Relaxed structures: C2/c LaNbO4(010) on P42/mnm TiO2(100)

2 cells of LaNbO4(010) on 4 of TiO2(100), with [101] along [01-1]; the film is strained by −1.4% and −4.4% in the plane and +2.6% along its normal. The learned potential PET-MAD placed the film on the substrate, for up to three pairs of terminations. DFT then relaxed up to 6 Å on each side of the interface, with the rest of the substrate held and the rest of the film rigid, and the same atoms of each slab alone.

The interface (16 La, 16 Nb, 128 O and 32 Ti atoms), relaxed in r2SCAN+rVV10:
192
Lattice="2.9574 4.5875 0 -8.8722 4.5875 0 0 0 56" pbc="T T F"
O -2.959 1.715 7.206
O -0.002 1.715 7.206
O -5.917 6.302 7.206
O -2.959 6.302 7.206
Ti -1.482 2.211 8.181
Ti -7.397 6.798 8.181
Ti -4.44 6.799 8.181
Ti -1.482 6.798 8.181
O -5.912 3.413 8.963
O -2.955 3.413 8.963
O 0.003 3.413 8.963
O -5.912 8 8.963
O -1.478 1.005 9.549
O -7.393 5.592 9.549
O -4.435 5.592 9.549
O -1.478 5.592 9.549
Ti -5.925 4.555 10.423
Ti -2.967 4.555 10.423
Ti -0.01 4.555 10.423
Ti -5.925 9.142 10.423
O -4.437 3.74 11.317
O -1.479 3.74 11.317
O 1.478 3.74 11.317
O -4.437 8.327 11.317
O 0.001 1.45 11.831
O -5.914 6.037 11.831
O -2.957 6.037 11.831
O 0 6.037 11.831
Ti -4.436 2.294 12.736
Ti -1.479 2.294 12.736
Ti 1.479 2.294 12.736
Ti -4.436 6.881 12.736
O -5.915 3.192 13.634
O -2.957 3.192 13.634
O 0 3.192 13.634
O -5.915 7.779 13.634
O -1.479 0.898 14.132
O -7.394 5.485 14.132
O -4.436 5.485 14.132
O -1.479 5.485 14.132
Ti 0 0 15.03
Ti -5.915 4.588 15.03
Ti -2.957 4.588 15.03
Ti 0 4.588 15.03
O -4.436 3.69 15.928
O -1.479 3.69 15.928
O 1.479 3.689 15.928
O -4.436 8.277 15.928
O 0 1.396 16.426
O -5.915 5.983 16.426
O -2.957 5.983 16.426
O 0 5.983 16.426
Ti -4.436 2.294 17.324
Ti -1.479 2.294 17.324
Ti 1.479 2.294 17.324
Ti -4.436 6.881 17.324
O -5.915 3.192 18.221
O -2.957 3.192 18.221
O 0 3.192 18.221
O -5.915 7.779 18.221
O -1.479 0.898 18.719
O -7.394 5.485 18.719
O -4.436 5.485 18.719
O -1.479 5.485 18.719
Ti 0 0 19.617
Ti -5.915 4.588 19.617
Ti -2.957 4.588 19.617
Ti 0 4.588 19.617
O -4.442 3.679 20.498
O -1.478 3.714 20.514
O 1.484 3.721 20.488
O -4.432 8.289 20.508
O -0.039 1.445 21.024
O -5.89 6 21.009
O -2.95 5.956 21.064
O 0.003 5.988 21.076
Ti -4.357 2.291 21.942
Ti 1.435 2.274 21.89
Ti -4.42 6.819 21.864
Ti -1.485 2.365 22.012
O -5.928 3.257 22.718
O -2.992 3.303 22.766
O 0.025 3.286 22.823
O -5.894 7.86 22.77
O -7.375 5.623 23.216
O -1.499 1.048 23.413
O -1.455 5.649 23.536
O -4.421 5.679 23.456
Ti -5.842 4.497 24.028
Ti -5.919 9.126 24.061
Ti -0.044 4.552 24.299
Ti -2.958 4.63 24.407
O -4.52 3.645 24.995
O -1.556 3.575 24.98
O -7.306 4.241 25.133
O 1.649 3.866 25.159
O -0.044 5.253 26.189
O -3.099 5.206 26.265
O 0.384 2.011 26.488
O -5.168 6.976 26.693
La -3.149 2.823 27.096
Nb 0.567 3.682 27.179
La -7.486 4.749 27.448
Nb -3.955 6.158 27.71
O -2.458 7.331 27.926
O -0.972 3.526 28.294
O 1.997 4.232 28.273
O -5.55 5.412 28.694
O -3.214 4.524 28.965
O 1.063 1.815 29.28
O -0.254 6.093 29.275
O -4.53 7.695 29.323
Nb -1.556 4.884 29.908
Nb -6.17 7 30.06
La -0.967 1.362 30.303
La -5.254 3.681 30.344
O -0.95 3.623 31.096
O -2.428 6.016 31.093
O 2.08 3.783 31.167
O -5.553 5.841 31.343
O -2.5 1.295 32.296
O 0.674 1.459 32.295
O -6.937 3.588 32.296
O -3.762 3.753 32.295
La 0.564 3.67 33.151
La -3.872 5.963 33.151
Nb -3.132 2.523 33.52
Nb -7.568 4.817 33.52
O -1.511 3.133 34.324
O 2.637 4.213 34.325
O -5.947 5.427 34.324
O -1.799 6.507 34.325
O 0.707 1.988 35.062
O -3.729 4.282 35.062
O 0.418 5.358 35.059
O -4.018 7.651 35.059
Nb -0.914 1.375 35.864
Nb -5.35 3.669 35.864
La -1.655 4.818 36.236
La -6.092 7.111 36.236
O -0.284 0.149 37.09
O -4.72 2.442 37.09
O -1.543 2.606 37.089
O -5.979 4.899 37.089
O 1.196 2.442 38.18
O -3.24 4.735 38.18
O -0.065 4.9 38.18
O -4.501 7.194 38.18
La -3.133 2.523 39.035
La -7.569 4.817 39.035
Nb 0.565 3.67 39.404
Nb -3.871 5.964 39.404
O -1.06 3.066 40.21
O 2.186 4.28 40.209
O -5.496 5.36 40.21
O -2.25 6.574 40.209
O 1.157 1.917 40.944
O -3.279 4.211 40.944
O -0.032 5.429 40.946
O -4.468 7.723 40.946
Nb -1.654 4.816 41.748
Nb -6.09 7.109 41.748
La -0.916 1.377 42.12
La -5.352 3.671 42.12
O -1.023 3.589 42.974
O 2.154 3.753 42.973
O -5.459 5.883 42.974
O -2.283 6.046 42.973
O -2.497 1.297 44.072
O 0.669 1.455 44.073
O -6.934 3.591 44.072
O -3.767 3.749 44.073
La 0.567 3.67 44.9
La -3.869 5.963 44.9
Nb -3.131 2.523 45.302
Nb -7.567 4.816 45.302
O -1.465 3.126 46.056
O 2.596 4.214 46.056
O -5.902 5.42 46.056
O -1.84 6.508 46.056
O 0.777 1.893 46.847
O -3.66 4.187 46.847
O 0.358 5.447 46.844
O -4.078 7.741 46.844
Nb -0.912 1.378 47.633
Nb -5.348 3.672 47.633
La -1.653 4.818 47.94
La -6.089 7.111 47.94
O -1.216 2.731 48.819
O 2.349 4.613 48.819
O -5.652 5.025 48.819
O -2.087 6.907 48.819

The strained slab of C2/c LaNbO4(010) alone (16 La, 16 Nb and 64 O atoms), relaxed in r2SCAN+rVV10:
96
Lattice="2.9574 4.5875 0 -8.8722 4.5875 0 0 0 35.84" pbc="T T F"
O 0.878 2.323 6.72
O -3.558 4.617 6.72
O 0.286 5.024 6.72
O -4.149 7.318 6.72
La -3.116 2.526 7.587
La -7.552 4.82 7.588
Nb 0.581 3.673 7.908
Nb -3.855 5.967 7.908
O -1.124 3.159 8.688
O 2.286 4.186 8.69
O -5.56 5.453 8.688
O -2.15 6.48 8.69
O 1.123 1.936 9.48
O -3.313 4.23 9.48
O 0.038 5.409 9.48
O -4.398 7.703 9.48
Nb -1.637 4.82 10.231
Nb -6.073 7.113 10.231
La -0.898 1.379 10.639
La -5.334 3.672 10.639
O -1.01 3.593 11.468
O 2.173 3.752 11.469
O -5.446 5.887 11.468
O -2.263 6.045 11.469
O -2.485 1.297 12.581
O 0.69 1.462 12.581
O -6.921 3.591 12.581
O -3.746 3.755 12.581
La 0.579 3.672 13.436
La -3.857 5.966 13.436
Nb -3.116 2.526 13.805
Nb -7.552 4.819 13.805
O -1.496 3.135 14.61
O 2.653 4.215 14.611
O -5.932 5.429 14.61
O -1.783 6.509 14.611
O 0.723 1.99 15.347
O -3.713 4.284 15.347
O 0.434 5.36 15.345
O -4.003 7.654 15.345
Nb -0.899 1.377 16.149
Nb -5.335 3.671 16.149
La -1.64 4.82 16.521
La -6.076 7.114 16.521
O -0.268 0.151 17.375
O -4.704 2.445 17.375
O -1.528 2.608 17.374
O -5.964 4.902 17.374
O 1.212 2.444 18.465
O -3.224 4.737 18.465
O -0.05 4.902 18.465
O -4.486 7.196 18.465
La -3.117 2.525 19.32
La -7.553 4.819 19.32
Nb 0.581 3.672 19.689
Nb -3.855 5.966 19.689
O -1.044 3.068 20.495
O 2.201 4.282 20.494
O -5.48 5.362 20.495
O -2.235 6.576 20.494
O 1.173 1.919 21.229
O -3.263 4.213 21.229
O -0.017 5.431 21.231
O -4.453 7.725 21.231
Nb -1.638 4.818 22.034
Nb -6.074 7.112 22.034
La -0.9 1.379 22.406
La -5.337 3.673 22.406
O -1.007 3.591 23.26
O 2.169 3.755 23.259
O -5.444 5.885 23.26
O -2.267 6.049 23.259
O -2.482 1.299 24.357
O 0.685 1.458 24.358
O -6.918 3.593 24.357
O -3.751 3.751 24.358
La 0.583 3.672 25.186
La -3.853 5.966 25.186
Nb -3.115 2.525 25.588
Nb -7.551 4.819 25.588
O -1.45 3.128 26.341
O 2.612 4.216 26.341
O -5.886 5.422 26.341
O -1.825 6.51 26.341
O 0.792 1.895 27.132
O -3.644 4.189 27.132
O 0.374 5.449 27.13
O -4.063 7.743 27.13
Nb -0.896 1.38 27.919
Nb -5.333 3.674 27.919
La -1.637 4.82 28.226
La -6.073 7.114 28.226
O -1.2 2.733 29.104
O 2.365 4.616 29.104
O -5.636 5.027 29.104
O -2.071 6.909 29.104
